Trigonal Mn4GaPb3 from first principles

Mn4GaPb3 was modelled from Mn4GaGe3 (R3; itself a constructed crystal) by replacing Ge by Pb.

We optimised the atoms and lattice with plane-wave r2SCAN in VASP, keeping the symmetry. We then ran mBEEF (VASP) on the result. For comparison we relaxed it with PBEsol (GPAW) and the machine-learned potential SevenNet-l3i5.

Computing times, on virtual CPUs of a shared Intel Xeon server
Method | k-points | One run
r2SCAN (VASP) | 8×8×8 | not given
r2SCAN (GPAW) | 8×8×8 | 13 min on 8 CPUs
PBEsol (GPAW) | 8×8×8 | 4 min on 8 CPUs
mBEEF (VASP) | 8×8×8 | not given
SevenNet-l3i5 | n/a | under 1 s on 1 CPU
PBEsol+DMFT (w2dynamics) | 6×6×6 | not given
One run is the wall time to compute the 8-atom cell from scratch, at fixed geometry with those k-points, plus any analysis of its bands, orbitals and charges, which differs between methods. DMFT's k-points and times are for primitive cells, which can have fewer atoms, and one run covers its bands and all the iterations of its loop.

A machine-learned potential finds that this structure, once disturbed, distorts and gains at least 38 meV per atom. r2SCAN tends to overstate a metal's moments. The formation energy's elemental references include antiferromagnetic fcc Mn. mBEEF is a meta-GGA that was fitted to molecules, solids and adsorption together. The density of states is a broadened average over interpolated bands, and can be 20% or more from the value at the Fermi level itself. The spins were started parallel, and another order may lie lower.

Property | r2SCAN | PBEsol | SevenNet-l3i5 | mBEEF
Formation energy (eV/atom) | 0.193 | 0.449 | 0.334 | n/a
Spin moment per atom (μB) | 1.94 | 1.35 | n/a | 1.98
Volume per atom (Å³) | 20.83 | 17.51 | 20.48 | n/a
Density of states at E_F (states/eV per atom) | 0.54 | 0.83 | n/a | 0.64

It has no band gap in r2SCAN, and the states at the Fermi level are mainly Mn d. OFR2 in the program VASP has no result, as it failed a test of convergence. Dynamical mean-field theory (PBEsol+DMFT in w2dynamics; U = 6 eV and J = 0.76 eV on Mn d) describes the paramagnet at 600 K. Such results depend on U and J. The paramagnet is a bad metal, in which d electrons of Mn scatter too strongly to form quasiparticles, so it has no mass enhancement. It has unscreened d moments of up to 3.7 μB.

At 0 K, SevenNet-l3i5 finds it unstable against strain. In r2SCAN it is unstable against its elements.

The crystal is trigonal (R3). Its primitive cell in extended XYZ format, in Å:
8
Lattice="0 -3.1326 4.5245 -3.9184 -3.1326 -2.2623 3.9184 -3.1326 -2.2623" pbc="T T T"
Mn 0 -9.265 0
Mn -1.703 -4.573 0.248
Mn 0.637 -4.573 -1.599
Mn 1.066 -4.573 1.351
Ga 0 -6.672 0
Pb -1.34 -2.095 -1.441
Pb 1.918 -2.095 -0.44
Pb -0.578 -2.095 1.881